Relaxed structures from a DFT study of a Si dangling bond (backed by three O) near the interface of nitrided SiO2 on Si(001)

They can include metastable forms and reference structures, such as a clean host or a free molecule. Learned potentials proposed many of the starting structures, and made any amorphous part.

A reaction's end (H5N9O79Si169), relaxed in r2SCAN:
262
Lattice="12.1738 0 0 0 12.1738 0 0.1774 0.0424 29.7856" pbc="T T T"
O 0.729 5.775 0.138
O 4.851 9.843 0.175
O 7.208 2.635 0.337
Si 1.616 0.305 0.382
Si 10.714 11.735 0.375
Si 8.766 3.066 0.588
O 1.28 3.412 0.643
Si 4.018 5.385 0.555
Si 10.756 7.895 0.577
Si 6.345 10.361 0.632
Si 5.778 1.937 0.679
Si 8.475 7.004 0.701
Si 3.407 9.271 0.734
Si 0.058 6.356 1.559
Si 9.79 1.271 1.757
Si 1.404 2.22 1.76
Si 10.948 9.873 1.823
Si 4.842 3.676 1.916
Si 8.603 4.988 1.894
Si 3.751 7.287 1.887
Si 7.342 8.638 1.907
Si 6.097 0.047 2.004
Si 2.417 10.939 1.968
Si 11.64 1.851 3.117
Si 10.552 5.455 3.097
Si 1.828 6.758 3.127
Si 8.021 0.618 3.225
Si 6.732 4.333 3.204
Si 9.161 9.282 3.248
Si 3.07 2.977 3.263
Si 5.554 7.914 3.25
Si 0.598 10.303 3.256
Si 4.237 11.645 3.303
Si 0.033 0.028 4.537
Si 7.373 2.479 4.536
Si 11.048 3.66 4.529
Si 2.42 4.888 4.494
Si 9.852 7.332 4.455
Si 6.142 6.106 4.613
Si 1.252 8.507 4.595
Si 4.896 9.761 4.571
Si 3.694 1.247 4.693
Si 8.573 11.025 4.662
Si 9.202 3.081 5.894
Si 0.655 4.28 5.921
Si 4.263 5.487 5.888
Si 8.023 6.721 5.876
Si 11.599 7.919 5.925
Si 3.087 9.132 5.932
Si 6.72 10.376 5.943
Si 1.833 0.619 5.96
Si 5.57 1.86 5.951
Si 10.425 11.611 5.962
Si 6.138 0.021 7.307
Si 9.8 1.266 7.287
Si 1.255 2.467 7.296
Si 4.911 3.688 7.279
Si 8.597 4.906 7.267
Si 12.216 6.102 7.284
Si 3.689 7.3 7.282
Si 7.371 8.531 7.26
Si 11.016 9.752 7.29
Si 2.47 10.954 7.289
Si 7.981 0.623 8.637
Si 3.089 3.064 8.647
Si 6.748 4.308 8.624
Si 5.536 7.908 8.62
Si 9.18 9.145 8.638
Si 4.299 11.574 8.64
Si 11.614 1.863 8.658
Si 10.404 5.51 8.652
Si 1.868 6.703 8.652
Si 0.667 10.333 8.659
Si 3.682 1.224 9.986
Si 7.365 2.461 9.961
Si 11.027 3.699 10.006
Si 2.503 4.895 10.024
Si 6.148 6.116 10.021
Si 9.784 7.329 10.021
Si 1.258 8.509 10.036
Si 4.9 9.728 9.986
Si 8.575 10.963 9.998
Si 12.231 12.18 9.979
Si 5.527 1.843 11.293
Si 9.191 3.085 11.32
Si 6.73 10.335 11.329
Si 10.422 11.557 11.334
Si 1.87 0.595 11.359
Si 0.68 4.279 11.379
Si 4.324 5.533 11.401
Si 7.969 6.711 11.398
Si 11.599 7.923 11.403
Si 3.085 9.118 11.389
Si 9.84 1.25 12.616
Si 6.081 12.172 12.629
Si 1.312 2.433 12.707
Si 4.984 3.665 12.672
Si 8.586 4.862 12.742
Si 7.337 8.543 12.744
Si 2.421 10.93 12.742
Si 12.217 6.086 12.751
Si 3.708 7.348 12.822
Si 10.995 9.764 12.762
Si 7.962 0.646 13.843
Si 11.655 1.798 14.033
Si 3.189 3.044 14.01
Si 4.267 11.546 14.031
Si 6.769 4.233 14.104
Si 10.417 5.406 14.119
Si 1.827 6.724 14.141
Si 9.157 9.163 14.098
Si 5.563 7.965 14.192
Si 0.614 10.342 14.191
Si 8.532 11.117 15.295
Si 3.76 1.218 15.372
Si 7.411 2.343 15.351
Si 2.52 4.829 15.358
Si 9.782 7.268 15.378
Si 12.198 0.036 15.527
Si 11.049 3.552 15.474
Si 6.156 6.027 15.485
Si 4.951 9.868 15.544
Si 1.182 8.511 15.596
Si 5.758 1.262 16.614
Si 9.377 2.388 16.648
Si 1.878 0.905 16.738
Si 0.879 3.851 16.698
Si 4.163 5.81 16.715
Si 7.922 6.931 16.726
Si 6.617 11.201 16.672
Si 10.124 12.157 16.684
Si 3.183 8.883 16.813
Si 11.382 8.048 16.878
O 3.704 7.347 17.03
O 7.249 8.452 16.997
H 10.811 9.422 16.954
O 1.395 2.392 17.276
H 5.58 1.815 17.982
O 0.715 4.874 17.955
O 2.363 12.148 18.006
O 9.043 3.186 18.084
O 4.226 5.149 18.209
N 9.974 11.327 18.238
N 7.182 10.768 18.325
O 0.438 10.509 18.416
Si 7.044 9.066 18.5
N 3.014 9.476 18.461
Si 1.984 10.805 18.84
Si 8.402 6.649 19.03
O 5.573 8.685 19.013
Si 8.468 11.627 19.069
Si 11.191 7.434 19.223
Si 11.204 10.566 19.215
O 8.188 1.054 19.252
O 8.145 8.252 19.392
Si 8.38 2.655 19.468
Si 0.834 5.195 19.534
O 7.148 5.827 19.617
N 9.951 6.159 19.65
Si 4.083 8.711 19.612
Si 3.802 5.563 19.726
O 0.422 6.76 19.73
O 6.896 3.247 19.797
O 3.713 7.166 19.954
N 10.983 8.993 20.018
O 2.335 4.95 20.07
O 11.882 4.302 20.283
O 2.031 11.062 20.438
O 11.294 11.652 20.44
Si 6.524 4.653 20.524
O 8.711 11.087 20.579
Si 10.356 4.746 20.674
O 4.928 4.863 20.659
N 9.388 3.241 20.763
O 4.086 9.6 20.974
Si 10.009 11.594 21.437
Si 3 10.598 21.651
Si 10.779 8.962 21.758
O 7.272 4.773 21.95
O 9.702 0.814 22.104
O 10.454 5.26 22.232
O 9.575 7.971 22.155
Si 9.282 2.355 22.283
O 3.627 11.952 22.284
O 10.375 10.396 22.431
O 12.152 8.545 22.516
O 2.26 9.77 22.814
O 7.812 2.292 23.004
O 5.947 0.452 23.286
O 10.396 2.918 23.301
Si 7.039 5.516 23.362
O 7.594 7.025 23.374
Si 10.974 4.407 23.514
O 5.438 5.534 23.475
Si 4.361 0.327 23.605
O 0.408 4.399 23.585
Si 1.004 9.156 23.606
Si 9.084 7.692 23.714
O 2.864 5.275 23.965
Si 7.019 1.375 24.09
O 3.887 1.796 24.15
O 8.106 10.046 24.29
O 0.402 10.318 24.543
O 7.74 4.677 24.566
Si 4.331 5.484 24.617
O 1.433 7.948 24.592
H 7.22 9.778 24.573
Si 1.554 4.648 24.686
O 4.089 11.415 24.775
O 8.079 0.464 24.854
O 10.342 4.954 24.894
O 10.317 11.45 25.039
Si 8.738 11.23 25.238
O 6.169 2.139 25.271
Si 4.59 2.537 25.449
O 1.868 3.31 25.535
O 4.568 4.159 25.52
O 4.479 6.865 25.451
Si 8.947 4.6 25.649
Si 11.679 10.926 25.724
O 1.066 5.665 25.817
Si 0.882 7.239 25.94
O 5.37 9.432 25.893
O 11.488 7.446 26.216
Si 4.332 10.677 26.172
O 9.033 3.124 26.304
Si 5.252 7.885 26.447
O 0.354 12.064 26.495
O 2.971 10.001 26.743
O 8.708 5.658 26.826
O 6.729 7.364 26.753
O 8.42 10.846 26.768
N 3.747 2.08 26.903
O 11.262 9.893 26.884
Si 2.256 2.958 27.072
O 1.698 7.759 27.224
O 9.195 8.218 27.244
Si 10.794 8.418 27.296
O 4.839 11.778 27.263
O 10.768 1.458 27.5
Si 8.139 7.019 27.454
Si 9.386 2.27 27.639
O 1.119 2.045 27.728
Si 2.856 8.721 27.743
Si 12.232 0.846 27.772
O 4.3 7.964 27.756
N 8.222 1.076 27.982
H 7.256 1.379 27.955
O 2.299 4.271 28.045
Si 4.2 0.888 28.053
Si 8.447 11.578 28.207
O 11.33 8.113 28.781
O 9.559 3.332 28.871
O 2.942 0.452 28.98
O 5.346 1.52 29.008
O 7.917 6.801 29.03
O 9.864 11.318 28.964
O 7.283 10.842 29.05
H 5.106 5.625 29.181
O 2.548 9.156 29.253
N 0.216 0.117 29.358
Si 2.072 4.709 29.608

A reaction's end (H5N9O79Si169), relaxed in r2SCAN:
262
Lattice="12.1738 0 0 0 12.1738 0 0.1774 0.0424 29.7856" pbc="T T T"
O 0.745 5.767 0.132
O 4.861 9.846 0.167
O 7.215 2.591 0.306
Si 10.696 11.72 0.334
Si 1.612 0.288 0.369
Si 8.764 3.046 0.556
O 1.288 3.408 0.642
Si 4.032 5.381 0.553
Si 10.767 7.878 0.596
Si 6.36 10.363 0.609
Si 5.782 1.913 0.667
Si 8.486 6.994 0.729
Si 3.415 9.278 0.721
Si 0.074 6.338 1.559
Si 9.792 1.258 1.735
Si 1.411 2.207 1.749
Si 10.942 9.874 1.809
Si 4.854 3.663 1.904
Si 8.611 4.962 1.885
Si 3.755 7.289 1.874
Si 7.347 8.643 1.904
Si 6.104 0.035 2.002
Si 2.418 10.935 1.967
Si 11.642 1.841 3.102
Si 10.558 5.439 3.091
Si 1.838 6.755 3.124
Si 8.026 0.616 3.218
Si 6.737 4.322 3.199
Si 5.556 7.918 3.243
Si 9.165 9.284 3.247
Si 0.594 10.302 3.247
Si 3.078 2.969 3.252
Si 4.24 11.641 3.3
Si 9.855 7.327 4.447
Si 0.034 0.026 4.532
Si 7.378 2.474 4.535
Si 11.054 3.649 4.524
Si 2.429 4.883 4.487
Si 6.147 6.105 4.601
Si 1.251 8.506 4.587
Si 4.897 9.76 4.571
Si 3.7 1.245 4.69
Si 8.578 11.027 4.661
Si 9.206 3.08 5.893
Si 0.66 4.278 5.914
Si 4.269 5.488 5.883
Si 8.025 6.723 5.87
Si 11.6 7.918 5.921
Si 3.085 9.134 5.929
Si 6.722 10.38 5.942
Si 1.836 0.621 5.955
Si 5.573 1.861 5.951
Si 10.428 11.613 5.962
Si 6.139 0.023 7.309
Si 9.803 1.269 7.289
Si 1.259 2.47 7.295
Si 4.915 3.691 7.279
Si 8.6 4.909 7.265
Si 0.045 6.102 7.281
Si 3.691 7.302 7.279
Si 7.373 8.534 7.258
Si 11.018 9.753 7.288
Si 2.471 10.957 7.289
Si 7.982 0.629 8.64
Si 3.092 3.071 8.648
Si 6.751 4.315 8.624
Si 5.536 7.915 8.62
Si 9.181 9.151 8.639
Si 4.298 11.581 8.643
Si 11.617 1.87 8.659
Si 10.406 5.516 8.651
Si 1.869 6.708 8.652
Si 0.667 10.339 8.661
Si 0.059 0.014 9.982
Si 3.682 1.233 9.991
Si 7.366 2.47 9.964
Si 11.028 3.705 10.008
Si 2.505 4.903 10.028
Si 6.149 6.124 10.024
Si 9.786 7.336 10.022
Si 1.259 8.516 10.038
Si 4.9 9.736 9.989
Si 8.576 10.971 10.001
Si 5.527 1.856 11.299
Si 9.19 3.096 11.324
Si 6.729 10.347 11.334
Si 10.421 11.571 11.337
Si 1.869 0.607 11.366
Si 0.68 4.289 11.383
Si 4.325 5.545 11.407
Si 7.97 6.723 11.4
Si 11.599 7.933 11.408
Si 3.085 9.129 11.395
Si 9.837 1.263 12.623
Si 6.08 12.186 12.635
Si 1.309 2.446 12.716
Si 4.984 3.679 12.681
Si 8.586 4.875 12.746
Si 7.338 8.556 12.748
Si 12.217 6.096 12.758
Si 3.709 7.361 12.83
Si 10.995 9.78 12.763
Si 2.422 10.943 12.751
Si 7.958 0.664 13.855
Si 11.646 1.818 14.044
Si 3.186 3.058 14.019
Si 4.268 11.562 14.041
Si 6.769 4.254 14.114
Si 10.415 5.42 14.127
Si 1.826 6.737 14.149
Si 9.157 9.186 14.102
Si 5.566 7.982 14.201
Si 0.61 10.359 14.197
Si 8.525 11.136 15.309
Si 3.755 1.232 15.384
Si 7.408 2.364 15.363
Si 2.522 4.844 15.37
Si 9.788 7.292 15.377
Si 12.185 0.054 15.533
Si 11.042 3.571 15.494
Si 6.162 6.05 15.5
Si 1.179 8.527 15.6
Si 4.958 9.888 15.556
Si 5.753 1.288 16.628
Si 1.864 0.921 16.742
Si 9.364 2.416 16.676
Si 0.879 3.872 16.713
Si 4.169 5.822 16.731
Si 7.931 6.974 16.727
Si 6.617 11.23 16.7
Si 10.112 12.181 16.697
Si 3.185 8.894 16.809
Si 11.377 8.073 16.888
H 10.79 9.441 16.946
O 3.707 7.361 17.034
O 7.253 8.491 17.017
O 1.39 2.409 17.285
H 5.58 1.85 17.994
O 0.723 4.893 17.973
O 2.332 12.156 18.009
O 9.019 3.218 18.112
O 4.23 5.168 18.229
N 9.959 11.345 18.247
O 0.415 10.484 18.384
N 7.181 10.805 18.362
Si 7.041 9.101 18.522
N 3.008 9.491 18.452
Si 1.955 10.8 18.822
Si 8.411 6.687 19.024
O 5.568 8.723 19.032
Si 8.472 11.666 19.104
Si 11.193 7.468 19.243
Si 11.198 10.583 19.211
O 8.193 1.094 19.296
O 8.137 8.282 19.417
Si 8.379 2.697 19.512
Si 0.84 5.226 19.55
O 7.143 5.844 19.551
Si 4.071 8.741 19.615
Si 3.808 5.593 19.744
N 9.95 6.206 19.677
O 0.429 6.794 19.735
O 6.904 3.288 19.889
O 3.707 7.197 19.957
O 2.341 4.98 20.09
N 10.97 9.022 20.053
O 11.882 4.345 20.303
O 1.963 11.037 20.42
O 11.336 11.707 20.395
Si 6.545 4.732 20.55
O 8.759 11.148 20.619
Si 10.362 4.799 20.706
O 4.947 4.926 20.688
N 9.392 3.298 20.8
O 4.05 9.63 20.977
Si 10.086 11.673 21.43
Si 2.917 10.583 21.644
Si 10.74 9.014 21.79
O 7.339 4.99 21.943
O 9.82 0.896 22.101
O 9.431 8.184 22.247
Si 9.305 2.401 22.314
O 10.479 5.343 22.251
O 3.473 11.95 22.299
O 10.487 10.494 22.433
O 12.044 8.469 22.586
O 2.168 9.713 22.768
O 7.84 2.242 23.034
O 5.842 0.509 23.085
O 10.376 3.009 23.345
Si 7.047 5.644 23.392
Si 10.986 4.489 23.538
O 5.45 5.528 23.476
O 7.435 7.21 23.544
Si 4.303 0.324 23.558
O 0.42 4.44 23.606
Si 0.949 9.106 23.616
Si 8.744 8.161 23.725
Si 6.984 1.23 23.988
O 2.895 5.239 24.003
O 3.85 1.778 24.152
O 8.39 9.645 24.303
O 7.791 4.775 24.54
O 7.921 0.074 24.569
Si 4.368 5.432 24.641
O 1.431 7.91 24.59
O 0.368 10.27 24.563
Si 1.57 4.64 24.713
H 9.662 7.525 24.664
O 4.149 11.401 24.741
O 10.374 5.035 24.926
O 10.288 11.447 25.086
O 6.182 1.958 25.237
Si 8.733 10.992 25.153
Si 4.625 2.46 25.437
O 1.875 3.293 25.546
O 4.657 4.083 25.493
O 4.506 6.791 25.506
Si 8.973 4.635 25.646
Si 11.662 10.915 25.739
O 1.095 5.652 25.858
O 5.354 9.391 25.889
Si 0.893 7.225 25.955
Si 4.352 10.654 26.143
O 11.496 7.44 26.221
O 9.048 3.134 26.251
Si 5.256 7.864 26.464
O 0.355 12.051 26.488
O 2.971 10.004 26.712
O 8.361 10.759 26.707
O 6.734 7.356 26.794
N 3.768 2.043 26.896
O 8.707 5.644 26.859
O 11.257 9.879 26.906
Si 2.284 2.932 27.073
O 1.691 7.778 27.233
O 9.21 8.192 27.249
Si 10.808 8.4 27.318
O 4.849 11.746 27.25
O 10.793 1.483 27.475
Si 8.141 7.007 27.486
Si 9.39 2.261 27.582
O 1.148 2.021 27.734
Si 2.86 8.74 27.733
Si 12.24 0.842 27.76
N 8.227 1.044 27.85
H 7.261 1.341 27.779
O 4.29 7.96 27.765
Si 4.205 0.846 28.047
O 2.335 4.244 28.049
Si 8.438 11.545 28.121
O 9.535 3.308 28.831
O 11.34 8.085 28.797
O 9.859 11.326 28.897
O 2.943 0.412 28.969
O 5.343 1.48 29.009
O 7.291 10.849 29.025
O 7.927 6.796 29.06
H 5.118 5.622 29.177
O 2.553 9.19 29.241
N 0.209 0.105 29.344
Si 2.09 4.698 29.605

A reaction's end (H5N9O79Si169), relaxed in r2SCAN:
262
Lattice="12.1738 0 0 0 12.1738 0 0.1774 0.0424 29.7856" pbc="T T T"
O 0.734 5.771 0.136
O 4.865 9.853 0.17
O 7.211 2.6 0.315
Si 10.698 11.729 0.336
Si 1.607 0.298 0.364
Si 4.022 5.384 0.548
Si 8.761 3.057 0.558
O 1.279 3.41 0.638
Si 10.774 7.897 0.6
Si 6.361 10.372 0.615
Si 5.777 1.921 0.668
Si 8.483 6.99 0.721
Si 3.415 9.287 0.713
Si 0.067 6.345 1.564
Si 9.788 1.265 1.735
Si 1.405 2.213 1.749
Si 10.935 9.884 1.823
Si 4.848 3.671 1.904
Si 8.613 4.969 1.894
Si 3.75 7.296 1.867
Si 7.35 8.645 1.899
Si 6.098 0.043 2.005
Si 2.413 10.941 1.961
Si 11.638 1.845 3.104
Si 10.557 5.445 3.099
Si 1.836 6.759 3.123
Si 8.022 0.621 3.219
Si 6.734 4.328 3.199
Si 5.553 7.92 3.236
Si 0.594 10.307 3.249
Si 3.074 2.974 3.252
Si 9.158 9.288 3.252
Si 4.234 11.644 3.299
Si 0.032 0.029 4.533
Si 7.374 2.478 4.535
Si 11.052 3.651 4.527
Si 2.426 4.887 4.487
Si 9.851 7.331 4.452
Si 6.142 6.11 4.6
Si 1.248 8.508 4.588
Si 4.893 9.761 4.567
Si 3.695 1.248 4.689
Si 8.57 11.031 4.664
Si 9.202 3.081 5.893
Si 0.659 4.279 5.916
Si 4.266 5.489 5.883
Si 8.02 6.724 5.872
Si 11.598 7.92 5.923
Si 3.084 9.134 5.929
Si 6.715 10.38 5.942
Si 1.832 0.623 5.957
Si 5.569 1.861 5.95
Si 10.424 11.613 5.962
Si 6.133 0.023 7.31
Si 9.799 1.268 7.289
Si 1.257 2.47 7.296
Si 4.912 3.69 7.279
Si 8.596 4.909 7.266
Si 12.216 6.102 7.281
Si 3.688 7.302 7.28
Si 7.369 8.534 7.259
Si 11.015 9.754 7.289
Si 2.468 10.957 7.288
Si 7.978 0.626 8.639
Si 3.09 3.068 8.648
Si 6.748 4.311 8.625
Si 5.533 7.912 8.622
Si 9.178 9.149 8.64
Si 4.294 11.578 8.644
Si 11.613 1.869 8.659
Si 10.404 5.514 8.651
Si 1.866 6.705 8.652
Si 0.665 10.337 8.66
Si 3.679 1.229 9.993
Si 7.363 2.465 9.965
Si 11.025 3.703 10.009
Si 2.502 4.898 10.027
Si 6.146 6.12 10.024
Si 9.783 7.333 10.023
Si 1.256 8.512 10.037
Si 4.896 9.733 9.989
Si 8.572 10.968 10.001
Si 12.23 12.186 9.981
Si 5.525 1.848 11.3
Si 9.188 3.09 11.324
Si 6.726 10.342 11.333
Si 10.42 11.568 11.336
Si 1.864 0.603 11.367
Si 0.679 4.282 11.383
Si 4.322 5.536 11.406
Si 7.968 6.717 11.401
Si 11.597 7.928 11.407
Si 3.081 9.124 11.394
Si 9.837 1.257 12.625
Si 6.079 12.179 12.638
Si 1.305 2.44 12.721
Si 4.979 3.668 12.681
Si 8.582 4.867 12.746
Si 7.334 8.55 12.748
Si 12.217 6.089 12.756
Si 3.706 7.353 12.827
Si 10.995 9.775 12.761
Si 2.417 10.938 12.75
Si 7.959 0.655 13.855
Si 3.184 3.047 14.024
Si 4.263 11.553 14.04
Si 11.644 1.809 14.052
Si 6.764 4.242 14.112
Si 10.416 5.408 14.122
Si 1.826 6.727 14.149
Si 9.156 9.181 14.096
Si 5.56 7.971 14.197
Si 0.607 10.353 14.198
Si 8.529 11.127 15.309
Si 3.752 1.219 15.39
Si 7.404 2.352 15.362
Si 2.522 4.835 15.373
Si 9.787 7.283 15.362
Si 12.186 0.044 15.544
Si 11.037 3.563 15.501
Si 6.154 6.037 15.494
Si 1.182 8.52 15.598
Si 4.949 9.873 15.551
Si 5.753 1.27 16.627
Si 9.355 2.407 16.681
Si 0.879 3.858 16.711
Si 4.165 5.816 16.738
Si 7.932 6.953 16.706
Si 6.611 11.207 16.685
Si 10.112 12.173 16.707
Si 1.867 0.906 16.759
Si 3.18 8.889 16.818
Si 11.379 8.052 16.873
O 3.699 7.354 17.04
O 7.255 8.468 17.005
H 10.794 9.419 16.975
O 1.389 2.397 17.291
H 5.583 1.827 17.996
O 0.728 4.877 17.976
O 2.334 12.154 18.037
O 8.994 3.204 18.119
O 4.229 5.165 18.237
N 7.176 10.774 18.341
N 9.96 11.346 18.266
O 0.415 10.499 18.416
Si 7.041 9.07 18.512
N 3.006 9.485 18.463
Si 1.959 10.796 18.852
Si 8.406 6.646 18.998
O 5.566 8.691 19.016
Si 8.449 11.645 19.091
Si 11.193 7.423 19.211
Si 11.186 10.557 19.224
O 8.161 1.07 19.281
O 8.135 8.24 19.404
Si 8.358 2.666 19.515
O 7.141 5.797 19.516
Si 0.849 5.196 19.553
Si 4.077 8.731 19.619
N 9.946 6.152 19.658
O 0.417 6.758 19.745
Si 3.812 5.588 19.754
O 6.899 3.265 19.932
O 3.699 7.191 19.968
N 10.963 8.975 20.016
O 2.347 4.963 20.099
O 11.893 4.298 20.299
O 1.976 11.013 20.455
O 11.288 11.609 20.477
Si 6.55 4.726 20.565
O 8.685 11.111 20.604
Si 10.363 4.73 20.666
O 4.952 4.925 20.697
N 9.403 3.237 20.793
O 4.083 9.631 20.972
Si 9.994 11.575 21.462
Si 2.971 10.592 21.664
Si 10.809 8.944 21.757
O 7.359 5.03 21.94
O 9.759 0.808 22.137
O 10.469 5.312 22.223
H 9.907 6.936 22.25
O 9.653 7.885 22.246
Si 9.324 2.347 22.317
O 3.53 11.977 22.277
O 10.303 10.332 22.429
O 12.194 8.559 22.484
O 2.287 9.746 22.849
O 5.872 0.561 23.096
O 7.873 2.281 23.068
O 10.453 2.96 23.287
Si 7.047 5.7 23.389
Si 11.005 4.452 23.525
O 5.45 5.529 23.46
O 7.425 7.265 23.518
Si 4.333 0.354 23.556
O 0.438 4.462 23.579
Si 1.006 9.16 23.621
Si 6.997 1.28 24.019
O 2.899 5.277 23.995
O 3.858 1.802 24.151
Si 8.712 8.075 24.258
O 8.278 9.694 24.299
O 7.783 4.823 24.547
O 0.364 10.336 24.509
O 7.919 0.136 24.632
Si 4.376 5.46 24.632
O 1.378 7.946 24.616
Si 1.579 4.663 24.701
O 4.176 11.427 24.735
O 10.376 5 24.895
O 10.264 11.443 25.055
Si 8.7 11.009 25.159
O 6.181 2.014 25.252
Si 4.618 2.494 25.44
O 1.876 3.312 25.531
O 4.639 4.117 25.501
O 4.536 6.822 25.49
Si 8.969 4.665 25.644
Si 11.642 10.927 25.708
O 1.088 5.664 25.843
O 5.375 9.415 25.899
Si 0.867 7.232 25.977
Si 4.363 10.672 26.136
O 9.031 3.16 26.251
O 11.475 7.397 26.294
Si 5.277 7.886 26.465
O 0.324 12.06 26.477
O 2.979 10.009 26.689
O 8.371 10.766 26.723
O 6.755 7.38 26.808
N 3.761 2.066 26.895
O 8.746 5.667 26.872
O 11.26 9.866 26.855
Si 2.273 2.947 27.064
O 1.702 7.78 27.232
O 4.842 11.765 27.251
O 9.219 8.216 27.424
Si 10.817 8.413 27.357
O 10.783 1.506 27.47
Si 8.152 7.01 27.517
Si 9.378 2.282 27.58
O 1.139 2.026 27.712
Si 2.868 8.751 27.719
Si 12.225 0.852 27.751
H 7.256 1.35 27.797
O 4.3 7.973 27.759
N 8.224 1.059 27.858
Si 4.2 0.866 28.044
O 2.312 4.256 28.043
Si 8.442 11.56 28.129
O 9.525 3.325 28.833
O 11.415 8.17 28.829
O 9.867 11.336 28.896
O 2.938 0.433 28.967
O 5.338 1.497 29.008
O 7.295 10.871 29.038
O 7.885 6.738 29.08
H 5.105 5.621 29.17
O 2.563 9.212 29.225
N 0.205 0.118 29.338
Si 2.077 4.703 29.603
